Relaxed structures from a DFT study of Rh vacancy in Rh (Fm-3m)

They can include metastable forms and reference structures, such as a clean host or a free molecule. Learned potentials proposed many of the starting structures, and made any amorphous part.

A periodic cell (Rh108), relaxed in r2SCAN:
108
Lattice="0 11.4019 0 0 0 11.4019 11.4019 0 0" pbc="T T T"
Rh 0 0 0
Rh 3.801 0 0
Rh 7.601 0 0
Rh 1.9 1.9 0
Rh 5.701 1.9 0
Rh 9.502 1.9 0
Rh 0 3.801 0
Rh 3.801 3.801 0
Rh 7.601 3.801 0
Rh 1.9 5.701 0
Rh 5.701 5.701 0
Rh 9.502 5.701 0
Rh 0 7.601 0
Rh 3.801 7.601 0
Rh 7.601 7.601 0
Rh 1.9 9.502 0
Rh 5.701 9.502 0
Rh 9.502 9.502 0
Rh 1.9 0 1.9
Rh 5.701 0 1.9
Rh 9.502 0 1.9
Rh 0 1.9 1.9
Rh 3.801 1.9 1.9
Rh 7.601 1.9 1.9
Rh 1.9 3.801 1.9
Rh 5.701 3.801 1.9
Rh 9.502 3.801 1.9
Rh 0 5.701 1.9
Rh 3.801 5.701 1.9
Rh 7.601 5.701 1.9
Rh 1.9 7.601 1.9
Rh 5.701 7.601 1.9
Rh 9.502 7.601 1.9
Rh 0 9.502 1.9
Rh 3.801 9.502 1.9
Rh 7.601 9.502 1.9
Rh 0 0 3.801
Rh 3.801 0 3.801
Rh 7.601 0 3.801
Rh 1.9 1.9 3.801
Rh 5.701 1.9 3.801
Rh 9.502 1.9 3.801
Rh 0 3.801 3.801
Rh 3.801 3.801 3.801
Rh 7.601 3.801 3.801
Rh 1.9 5.701 3.801
Rh 5.701 5.701 3.801
Rh 9.502 5.701 3.801
Rh 0 7.601 3.801
Rh 3.801 7.601 3.801
Rh 7.601 7.601 3.801
Rh 1.9 9.502 3.801
Rh 5.701 9.502 3.801
Rh 9.502 9.502 3.801
Rh 1.9 0 5.701
Rh 5.701 0 5.701
Rh 9.502 0 5.701
Rh 0 1.9 5.701
Rh 3.801 1.9 5.701
Rh 7.601 1.9 5.701
Rh 1.9 3.801 5.701
Rh 5.701 3.801 5.701
Rh 9.502 3.801 5.701
Rh 0 5.701 5.701
Rh 3.801 5.701 5.701
Rh 7.601 5.701 5.701
Rh 1.9 7.601 5.701
Rh 5.701 7.601 5.701
Rh 9.502 7.601 5.701
Rh 0 9.502 5.701
Rh 3.801 9.502 5.701
Rh 7.601 9.502 5.701
Rh 0 0 7.601
Rh 3.801 0 7.601
Rh 7.601 0 7.601
Rh 1.9 1.9 7.601
Rh 5.701 1.9 7.601
Rh 9.502 1.9 7.601
Rh 0 3.801 7.601
Rh 3.801 3.801 7.601
Rh 7.601 3.801 7.601
Rh 1.9 5.701 7.601
Rh 5.701 5.701 7.601
Rh 9.502 5.701 7.601
Rh 0 7.601 7.601
Rh 3.801 7.601 7.601
Rh 7.601 7.601 7.601
Rh 1.9 9.502 7.601
Rh 5.701 9.502 7.601
Rh 9.502 9.502 7.601
Rh 1.9 0 9.502
Rh 5.701 0 9.502
Rh 9.502 0 9.502
Rh 0 1.9 9.502
Rh 3.801 1.9 9.502
Rh 7.601 1.9 9.502
Rh 1.9 3.801 9.502
Rh 5.701 3.801 9.502
Rh 9.502 3.801 9.502
Rh 0 5.701 9.502
Rh 3.801 5.701 9.502
Rh 7.601 5.701 9.502
Rh 1.9 7.601 9.502
Rh 5.701 7.601 9.502
Rh 9.502 7.601 9.502
Rh 0 9.502 9.502
Rh 3.801 9.502 9.502
Rh 7.601 9.502 9.502

A periodic cell (Rh107), relaxed in r2SCAN:
107
Lattice="0 11.4019 0 0 0 11.4019 11.4019 0 0" pbc="T T T"
Rh 3.819 0.002 -0.001
Rh 11.383 0.002 -0.001
Rh 1.9 1.901 -0.001
Rh 5.729 1.873 -0.001
Rh 9.472 1.873 -0.001
Rh 3.807 3.796 0
Rh 7.601 3.784 -0.001
Rh 11.395 3.796 -0.001
Rh 1.9 5.702 -0.001
Rh 5.702 5.703 -0.001
Rh 9.5 5.702 -0.001
Rh 3.807 7.609 0
Rh 7.601 7.621 -0.001
Rh 11.395 7.609 -0.001
Rh 1.9 9.504 0
Rh 5.729 9.532 -0.001
Rh 9.472 9.532 -0.001
Rh 1.9 0.002 1.899
Rh 5.729 0.002 1.871
Rh 9.473 0.002 1.871
Rh 3.804 1.9 1.898
Rh 7.601 1.873 1.871
Rh 11.397 1.9 1.898
Rh 1.9 3.803 1.901
Rh 5.702 3.798 1.898
Rh 9.499 3.798 1.898
Rh 0.001 5.702 1.901
Rh 3.799 5.703 1.901
Rh 7.601 5.702 1.899
Rh 1.9 7.602 1.901
Rh 5.702 7.607 1.898
Rh 9.499 7.607 1.898
Rh 3.804 9.505 1.898
Rh 7.601 9.532 1.871
Rh 11.397 9.505 1.898
Rh 3.807 0.001 3.794
Rh 7.601 0.002 3.782
Rh 11.395 0.002 3.794
Rh 1.9 1.903 3.801
Rh 5.702 1.9 3.796
Rh 9.5 1.9 3.796
Rh 3.803 3.8 3.798
Rh 7.601 3.796 3.794
Rh 11.399 3.8 3.798
Rh 1.9 5.703 3.801
Rh 5.7 5.703 3.801
Rh 9.502 5.702 3.801
Rh 3.803 7.605 3.798
Rh 7.601 7.609 3.793
Rh 11.399 7.605 3.798
Rh 1.9 9.502 3.801
Rh 5.702 9.505 3.796
Rh 9.499 9.505 3.796
Rh 1.9 0.002 5.701
Rh 5.702 0.002 5.701
Rh 9.5 0.002 5.701
Rh 0.001 1.903 5.7
Rh 3.799 1.903 5.7
Rh 7.601 1.901 5.701
Rh 1.9 3.803 5.7
Rh 5.7 3.803 5.701
Rh 9.502 3.803 5.701
Rh 0.001 5.703 5.701
Rh 3.799 5.703 5.7
Rh 7.601 5.703 5.701
Rh 1.9 7.602 5.701
Rh 5.7 7.602 5.7
Rh 9.502 7.602 5.701
Rh 0.001 9.502 5.701
Rh 3.799 9.502 5.701
Rh 7.601 9.504 5.701
Rh 3.807 0.002 7.607
Rh 7.601 0.002 7.619
Rh 11.395 0.002 7.607
Rh 1.9 1.903 7.6
Rh 5.702 1.9 7.605
Rh 9.5 1.9 7.605
Rh 3.803 3.8 7.603
Rh 7.601 3.796 7.607
Rh 11.399 3.8 7.603
Rh 1.9 5.703 7.6
Rh 5.7 5.703 7.6
Rh 9.502 5.702 7.6
Rh 3.803 7.605 7.603
Rh 7.601 7.609 7.607
Rh 11.399 7.605 7.603
Rh 1.9 9.502 7.6
Rh 5.702 9.505 7.605
Rh 9.499 9.505 7.605
Rh 1.9 0.002 9.502
Rh 5.729 0.002 9.53
Rh 9.472 0.002 9.53
Rh 3.804 1.9 9.503
Rh 7.601 1.873 9.53
Rh 11.397 1.9 9.503
Rh 1.9 3.803 9.5
Rh 5.702 3.798 9.503
Rh 9.499 3.798 9.503
Rh 0.001 5.702 9.5
Rh 3.799 5.703 9.5
Rh 7.601 5.702 9.502
Rh 1.9 7.602 9.5
Rh 5.702 7.607 9.503
Rh 9.499 7.607 9.503
Rh 3.804 9.505 9.503
Rh 7.601 9.532 9.53
Rh 11.397 9.505 9.503

A periodic cell (Rh256), relaxed in r2SCAN:
256
Lattice="-15.2025 0 0 0 0 -15.2025 0 -15.2025 0" pbc="T T T"
Rh -11.402 -13.302 -13.302
Rh -7.601 -13.302 -13.302
Rh -3.801 -13.302 -13.302
Rh 0 -13.302 -13.302
Rh -13.302 -11.402 -13.302
Rh -9.502 -11.402 -13.302
Rh -5.701 -11.402 -13.302
Rh -1.9 -11.402 -13.302
Rh -11.402 -9.502 -13.302
Rh -7.601 -9.502 -13.302
Rh -3.801 -9.502 -13.302
Rh 0 -9.502 -13.302
Rh -13.302 -7.601 -13.302
Rh -9.502 -7.601 -13.302
Rh -5.701 -7.601 -13.302
Rh -1.9 -7.601 -13.302
Rh -11.402 -5.701 -13.302
Rh -7.601 -5.701 -13.302
Rh -3.801 -5.701 -13.302
Rh 0 -5.701 -13.302
Rh -13.302 -3.801 -13.302
Rh -9.502 -3.801 -13.302
Rh -5.701 -3.801 -13.302
Rh -1.9 -3.801 -13.302
Rh -11.402 -1.9 -13.302
Rh -7.601 -1.9 -13.302
Rh -3.801 -1.9 -13.302
Rh 0 -1.9 -13.302
Rh -13.302 0 -13.302
Rh -9.502 0 -13.302
Rh -5.701 0 -13.302
Rh -1.9 0 -13.302
Rh -13.302 -13.302 -11.402
Rh -9.502 -13.302 -11.402
Rh -5.701 -13.302 -11.402
Rh -1.9 -13.302 -11.402
Rh -11.402 -11.402 -11.402
Rh -7.601 -11.402 -11.402
Rh -3.801 -11.402 -11.402
Rh 0 -11.402 -11.402
Rh -13.302 -9.502 -11.402
Rh -9.502 -9.502 -11.402
Rh -5.701 -9.502 -11.402
Rh -1.9 -9.502 -11.402
Rh -11.402 -7.601 -11.402
Rh -7.601 -7.601 -11.402
Rh -3.801 -7.601 -11.402
Rh 0 -7.601 -11.402
Rh -13.302 -5.701 -11.402
Rh -9.502 -5.701 -11.402
Rh -5.701 -5.701 -11.402
Rh -1.9 -5.701 -11.402
Rh -11.402 -3.801 -11.402
Rh -7.601 -3.801 -11.402
Rh -3.801 -3.801 -11.402
Rh 0 -3.801 -11.402
Rh -13.302 -1.9 -11.402
Rh -9.502 -1.9 -11.402
Rh -5.701 -1.9 -11.402
Rh -1.9 -1.9 -11.402
Rh -11.402 0 -11.402
Rh -7.601 0 -11.402
Rh -3.801 0 -11.402
Rh 0 0 -11.402
Rh -11.402 -13.302 -9.502
Rh -7.601 -13.302 -9.502
Rh -3.801 -13.302 -9.502
Rh 0 -13.302 -9.502
Rh -13.302 -11.402 -9.502
Rh -9.502 -11.402 -9.502
Rh -5.701 -11.402 -9.502
Rh -1.9 -11.402 -9.502
Rh -11.402 -9.502 -9.502
Rh -7.601 -9.502 -9.502
Rh -3.801 -9.502 -9.502
Rh 0 -9.502 -9.502
Rh -13.302 -7.601 -9.502
Rh -9.502 -7.601 -9.502
Rh -5.701 -7.601 -9.502
Rh -1.9 -7.601 -9.502
Rh -11.402 -5.701 -9.502
Rh -7.601 -5.701 -9.502
Rh -3.801 -5.701 -9.502
Rh 0 -5.701 -9.502
Rh -13.302 -3.801 -9.502
Rh -9.502 -3.801 -9.502
Rh -5.701 -3.801 -9.502
Rh -1.9 -3.801 -9.502
Rh -11.402 -1.9 -9.502
Rh -7.601 -1.9 -9.502
Rh -3.801 -1.9 -9.502
Rh 0 -1.9 -9.502
Rh -13.302 0 -9.502
Rh -9.502 0 -9.502
Rh -5.701 0 -9.502
Rh -1.9 0 -9.502
Rh -13.302 -13.302 -7.601
Rh -9.502 -13.302 -7.601
Rh -5.701 -13.302 -7.601
Rh -1.9 -13.302 -7.601
Rh -11.402 -11.402 -7.601
Rh -7.601 -11.402 -7.601
Rh -3.801 -11.402 -7.601
Rh 0 -11.402 -7.601
Rh -13.302 -9.502 -7.601
Rh -9.502 -9.502 -7.601
Rh -5.701 -9.502 -7.601
Rh -1.9 -9.502 -7.601
Rh -11.402 -7.601 -7.601
Rh -7.601 -7.601 -7.601
Rh -3.801 -7.601 -7.601
Rh 0 -7.601 -7.601
Rh -13.302 -5.701 -7.601
Rh -9.502 -5.701 -7.601
Rh -5.701 -5.701 -7.601
Rh -1.9 -5.701 -7.601
Rh -11.402 -3.801 -7.601
Rh -7.601 -3.801 -7.601
Rh -3.801 -3.801 -7.601
Rh 0 -3.801 -7.601
Rh -13.302 -1.9 -7.601
Rh -9.502 -1.9 -7.601
Rh -5.701 -1.9 -7.601
Rh -1.9 -1.9 -7.601
Rh -11.402 0 -7.601
Rh -7.601 0 -7.601
Rh -3.801 0 -7.601
Rh 0 0 -7.601
Rh -11.402 -13.302 -5.701
Rh -7.601 -13.302 -5.701
Rh -3.801 -13.302 -5.701
Rh 0 -13.302 -5.701
Rh -13.302 -11.402 -5.701
Rh -9.502 -11.402 -5.701
Rh -5.701 -11.402 -5.701
Rh -1.9 -11.402 -5.701
Rh -11.402 -9.502 -5.701
Rh -7.601 -9.502 -5.701
Rh -3.801 -9.502 -5.701
Rh 0 -9.502 -5.701
Rh -13.302 -7.601 -5.701
Rh -9.502 -7.601 -5.701
Rh -5.701 -7.601 -5.701
Rh -1.9 -7.601 -5.701
Rh -11.402 -5.701 -5.701
Rh -7.601 -5.701 -5.701
Rh -3.801 -5.701 -5.701
Rh 0 -5.701 -5.701
Rh -13.302 -3.801 -5.701
Rh -9.502 -3.801 -5.701
Rh -5.701 -3.801 -5.701
Rh -1.9 -3.801 -5.701
Rh -11.402 -1.9 -5.701
Rh -7.601 -1.9 -5.701
Rh -3.801 -1.9 -5.701
Rh 0 -1.9 -5.701
Rh -13.302 0 -5.701
Rh -9.502 0 -5.701
Rh -5.701 0 -5.701
Rh -1.9 0 -5.701
Rh -13.302 -13.302 -3.801
Rh -9.502 -13.302 -3.801
Rh -5.701 -13.302 -3.801
Rh -1.9 -13.302 -3.801
Rh -11.402 -11.402 -3.801
Rh -7.601 -11.402 -3.801
Rh -3.801 -11.402 -3.801
Rh 0 -11.402 -3.801
Rh -13.302 -9.502 -3.801
Rh -9.502 -9.502 -3.801
Rh -5.701 -9.502 -3.801
Rh -1.9 -9.502 -3.801
Rh -11.402 -7.601 -3.801
Rh -7.601 -7.601 -3.801
Rh -3.801 -7.601 -3.801
Rh 0 -7.601 -3.801
Rh -13.302 -5.701 -3.801
Rh -9.502 -5.701 -3.801
Rh -5.701 -5.701 -3.801
Rh -1.9 -5.701 -3.801
Rh -11.402 -3.801 -3.801
Rh -7.601 -3.801 -3.801
Rh -3.801 -3.801 -3.801
Rh 0 -3.801 -3.801
Rh -13.302 -1.9 -3.801
Rh -9.502 -1.9 -3.801
Rh -5.701 -1.9 -3.801
Rh -1.9 -1.9 -3.801
Rh -11.402 0 -3.801
Rh -7.601 0 -3.801
Rh -3.801 0 -3.801
Rh 0 0 -3.801
Rh -11.402 -13.302 -1.9
Rh -7.601 -13.302 -1.9
Rh -3.801 -13.302 -1.9
Rh 0 -13.302 -1.9
Rh -13.302 -11.402 -1.9
Rh -9.502 -11.402 -1.9
Rh -5.701 -11.402 -1.9
Rh -1.9 -11.402 -1.9
Rh -11.402 -9.502 -1.9
Rh -7.601 -9.502 -1.9
Rh -3.801 -9.502 -1.9
Rh 0 -9.502 -1.9
Rh -13.302 -7.601 -1.9
Rh -9.502 -7.601 -1.9
Rh -5.701 -7.601 -1.9
Rh -1.9 -7.601 -1.9
Rh -11.402 -5.701 -1.9
Rh -7.601 -5.701 -1.9
Rh -3.801 -5.701 -1.9
Rh 0 -5.701 -1.9
Rh -13.302 -3.801 -1.9
Rh -9.502 -3.801 -1.9
Rh -5.701 -3.801 -1.9
Rh -1.9 -3.801 -1.9
Rh -11.402 -1.9 -1.9
Rh -7.601 -1.9 -1.9
Rh -3.801 -1.9 -1.9
Rh 0 -1.9 -1.9
Rh -13.302 0 -1.9
Rh -9.502 0 -1.9
Rh -5.701 0 -1.9
Rh -1.9 0 -1.9
Rh -13.302 -13.302 0
Rh -9.502 -13.302 0
Rh -5.701 -13.302 0
Rh -1.9 -13.302 0
Rh -11.402 -11.402 0
Rh -7.601 -11.402 0
Rh -3.801 -11.402 0
Rh 0 -11.402 0
Rh -13.302 -9.502 0
Rh -9.502 -9.502 0
Rh -5.701 -9.502 0
Rh -1.9 -9.502 0
Rh -11.402 -7.601 0
Rh -7.601 -7.601 0
Rh -3.801 -7.601 0
Rh 0 -7.601 0
Rh -13.302 -5.701 0
Rh -9.502 -5.701 0
Rh -5.701 -5.701 0
Rh -1.9 -5.701 0
Rh -11.402 -3.801 0
Rh -7.601 -3.801 0
Rh -3.801 -3.801 0
Rh 0 -3.801 0
Rh -13.302 -1.9 0
Rh -9.502 -1.9 0
Rh -5.701 -1.9 0
Rh -1.9 -1.9 0
Rh -11.402 0 0
Rh -7.601 0 0
Rh -3.801 0 0
Rh 0 0 0

A periodic cell (Rh255), relaxed in r2SCAN:
255
Lattice="-15.2025 0 0 0 0 -15.2025 0 -15.2025 0" pbc="T T T"
Rh 0 -15.174 -15.174
Rh -13.33 -13.302 -15.174
Rh -9.506 -13.302 -15.201
Rh -5.696 -13.302 -15.201
Rh -1.872 -13.302 -15.174
Rh -3.793 -11.403 -15.201
Rh 0 -11.431 -15.174
Rh -13.304 -9.509 -15.201
Rh -7.601 -7.601 -15.201
Rh 0 -7.606 -15.201
Rh -5.701 -5.701 -15.201
Rh 0 -3.795 -15.201
Rh -13.331 -15.174 -13.303
Rh -9.506 -15.2 -13.302
Rh -5.696 -15.2 -13.302
Rh -1.873 -15.175 -13.303
Rh -11.423 -13.302 -13.302
Rh -7.601 -13.302 -13.303
Rh -3.78 -13.303 -13.302
Rh -13.33 -11.43 -13.302
Rh -9.507 -11.404 -13.303
Rh -5.696 -11.404 -13.303
Rh -1.871 -11.431 -13.302
Rh -11.408 -9.508 -13.302
Rh -7.601 -9.503 -13.303
Rh -3.794 -9.508 -13.302
Rh 0 -9.523 -13.302
Rh -13.304 -7.606 -13.302
Rh -9.511 -7.611 -13.302
Rh -5.691 -7.611 -13.302
Rh -1.898 -7.606 -13.302
Rh -11.403 -5.701 -13.302
Rh -7.601 -5.701 -13.303
Rh -3.799 -5.701 -13.302
Rh 0 -5.701 -13.303
Rh -13.304 -3.795 -13.303
Rh -9.511 -3.791 -13.303
Rh -5.691 -3.791 -13.303
Rh -1.898 -3.796 -13.302
Rh -11.408 -1.894 -13.303
Rh -7.601 -1.899 -13.303
Rh -3.795 -1.894 -13.302
Rh 0 -1.879 -13.303
Rh -11.409 -15.201 -11.404
Rh -3.793 -15.201 -11.404
Rh 0 -15.173 -11.431
Rh -13.331 -13.302 -11.431
Rh -9.506 -13.302 -11.404
Rh -5.696 -13.302 -11.404
Rh -1.872 -13.302 -11.431
Rh -11.409 -11.403 -11.403
Rh -7.601 -11.402 -11.403
Rh -3.793 -11.403 -11.404
Rh 0 -11.43 -11.43
Rh -13.304 -9.509 -11.403
Rh -9.502 -9.503 -11.401
Rh -5.7 -9.503 -11.401
Rh -1.898 -9.509 -11.404
Rh -11.403 -7.602 -11.401
Rh -7.601 -7.601 -11.404
Rh -3.799 -7.602 -11.401
Rh 0 -7.606 -11.404
Rh -13.303 -5.701 -11.403
Rh -9.502 -5.701 -11.404
Rh -5.701 -5.701 -11.404
Rh -1.9 -5.701 -11.403
Rh -11.403 -3.8 -11.401
Rh -7.601 -3.801 -11.404
Rh -3.799 -3.8 -11.401
Rh 0 -3.795 -11.404
Rh -13.304 -1.893 -11.404
Rh -9.502 -1.899 -11.401
Rh -5.7 -1.899 -11.401
Rh -1.899 -1.893 -11.404
Rh -7.601 0.001 -11.403
Rh -13.304 -15.201 -9.51
Rh -1.899 -15.201 -9.51
Rh -11.408 -13.302 -9.508
Rh -7.601 -13.302 -9.503
Rh -3.794 -13.302 -9.508
Rh 0 -13.302 -9.523
Rh -13.304 -11.403 -9.509
Rh -9.502 -11.401 -9.503
Rh -5.7 -11.401 -9.503
Rh -1.899 -11.403 -9.509
Rh -11.405 -9.505 -9.505
Rh -7.601 -9.501 -9.502
Rh -3.797 -9.505 -9.505
Rh 0 -9.508 -9.508
Rh -13.301 -7.601 -9.503
Rh -9.502 -7.601 -9.502
Rh -5.701 -7.601 -9.502
Rh -1.901 -7.601 -9.503
Rh -11.402 -5.701 -9.502
Rh -7.601 -5.701 -9.502
Rh -3.801 -5.701 -9.502
Rh 0 -5.701 -9.503
Rh -13.301 -3.8 -9.503
Rh -9.502 -3.8 -9.502
Rh -5.701 -3.8 -9.502
Rh -1.901 -3.8 -9.503
Rh -11.405 -1.897 -9.505
Rh -7.601 -1.9 -9.502
Rh -3.798 -1.897 -9.505
Rh 0 -1.894 -9.508
Rh -9.502 -0.001 -9.503
Rh -5.7 -0.001 -9.503
Rh -7.601 -15.2 -7.601
Rh 0 -15.2 -7.607
Rh -13.304 -13.302 -7.607
Rh -9.511 -13.302 -7.611
Rh -5.691 -13.302 -7.611
Rh -1.898 -13.302 -7.607
Rh -11.403 -11.401 -7.602
Rh -7.601 -11.403 -7.601
Rh -3.799 -11.401 -7.602
Rh 0 -11.404 -7.607
Rh -13.301 -9.503 -7.602
Rh -9.501 -9.501 -7.601
Rh -5.701 -9.501 -7.602
Rh -1.901 -9.503 -7.602
Rh -11.402 -7.601 -7.602
Rh -7.601 -7.601 -7.601
Rh -3.801 -7.601 -7.602
Rh 0 -7.611 -7.611
Rh -13.304 -5.701 -7.601
Rh -9.501 -5.701 -7.601
Rh -5.701 -5.701 -7.601
Rh -1.899 -5.701 -7.601
Rh -11.402 -3.8 -7.601
Rh -7.601 -3.801 -7.601
Rh -3.801 -3.8 -7.601
Rh 0 -3.791 -7.611
Rh -13.301 -1.899 -7.602
Rh -9.502 -1.9 -7.601
Rh -5.701 -1.9 -7.601
Rh -1.901 -1.899 -7.602
Rh -11.403 -0.001 -7.602
Rh -3.799 -0.001 -7.602
Rh -9.502 -15.2 -5.701
Rh -5.701 -15.2 -5.701
Rh -11.403 -13.302 -5.701
Rh -7.601 -13.302 -5.701
Rh -3.799 -13.302 -5.701
Rh 0 -13.302 -5.701
Rh -13.303 -11.402 -5.701
Rh -9.501 -11.403 -5.701
Rh -5.701 -11.404 -5.701
Rh -1.9 -11.402 -5.701
Rh -11.402 -9.501 -5.701
Rh -7.601 -9.502 -5.701
Rh -3.801 -9.502 -5.701
Rh 0 -9.503 -5.701
Rh -13.304 -7.601 -5.701
Rh -9.501 -7.601 -5.701
Rh -5.701 -7.601 -5.701
Rh -1.898 -7.601 -5.701
Rh -11.402 -5.701 -5.701
Rh -7.601 -5.701 -5.701
Rh -3.8 -5.701 -5.701
Rh 0 -5.701 -5.701
Rh -13.304 -3.801 -5.701
Rh -9.501 -3.801 -5.701
Rh -5.701 -3.801 -5.701
Rh -1.898 -3.8 -5.701
Rh -11.402 -1.9 -5.701
Rh -7.601 -1.9 -5.701
Rh -3.8 -1.9 -5.701
Rh 0 -1.899 -5.701
Rh -13.303 0.001 -5.701
Rh -1.9 0.001 -5.701
Rh -7.601 -15.2 -3.801
Rh 0 -15.2 -3.796
Rh -13.304 -13.302 -3.796
Rh -9.511 -13.302 -3.791
Rh -5.691 -13.302 -3.791
Rh -1.898 -13.302 -3.796
Rh -11.403 -11.401 -3.8
Rh -7.601 -11.403 -3.801
Rh -3.799 -11.401 -3.8
Rh 0 -11.404 -3.796
Rh -13.301 -9.503 -3.8
Rh -9.501 -9.501 -3.801
Rh -5.701 -9.501 -3.801
Rh -1.901 -9.503 -3.8
Rh -11.402 -7.601 -3.801
Rh -7.601 -7.601 -3.801
Rh -3.8 -7.601 -3.801
Rh 0 -7.611 -3.791
Rh -13.304 -5.701 -3.801
Rh -9.501 -5.701 -3.801
Rh -5.701 -5.701 -3.801
Rh -1.898 -5.701 -3.801
Rh -11.402 -3.8 -3.801
Rh -7.601 -3.801 -3.801
Rh -3.801 -3.801 -3.801
Rh 0 -3.791 -3.791
Rh -13.301 -1.899 -3.8
Rh -9.502 -1.9 -3.801
Rh -5.701 -1.9 -3.801
Rh -1.901 -1.899 -3.8
Rh -11.403 -0.001 -3.8
Rh -3.799 -0.001 -3.8
Rh -13.304 -15.201 -1.893
Rh -1.899 -15.201 -1.893
Rh -11.408 -13.302 -1.895
Rh -7.601 -13.302 -1.899
Rh -3.794 -13.302 -1.894
Rh 0 -13.302 -1.879
Rh -13.304 -11.403 -1.893
Rh -9.502 -11.401 -1.899
Rh -5.7 -11.401 -1.899
Rh -1.898 -11.403 -1.892
Rh -11.405 -9.505 -1.898
Rh -7.601 -9.501 -1.9
Rh -3.798 -9.505 -1.897
Rh 0 -9.508 -1.894
Rh -13.301 -7.602 -1.899
Rh -9.502 -7.601 -1.901
Rh -5.701 -7.601 -1.901
Rh -1.901 -7.602 -1.899
Rh -11.402 -5.701 -1.901
Rh -7.601 -5.701 -1.9
Rh -3.801 -5.701 -1.901
Rh 0 -5.701 -1.899
Rh -13.301 -3.8 -1.899
Rh -9.502 -3.8 -1.901
Rh -5.701 -3.8 -1.901
Rh -1.901 -3.8 -1.899
Rh -11.405 -1.897 -1.897
Rh -7.601 -1.9 -1.901
Rh -3.798 -1.897 -1.898
Rh 0 -1.894 -1.894
Rh -9.502 -0.001 -1.899
Rh -5.7 -0.001 -1.899
Rh -11.409 -15.201 0.001
Rh -11.41 -11.403 0.002
Rh -7.601 -11.402 0
Rh -9.502 -9.503 -0.001
Rh -5.7 -9.503 -0.001
Rh -1.898 -9.509 0.002
Rh -11.403 -7.602 -0.001
Rh -3.799 -7.602 -0.001
Rh -13.303 -5.701 0
Rh -9.502 -5.701 0.002
Rh -1.9 -5.701 0
Rh -11.403 -3.8 -0.001
Rh -7.601 -3.801 0.002
Rh -3.799 -3.8 -0.001
Rh -13.304 -1.892 0.002
Rh -9.502 -1.899 -0.002
Rh -5.7 -1.899 -0.001
Rh -1.899 -1.893 0.001
Rh -7.601 0.001 0
Rh -3.793 0.002 0.001
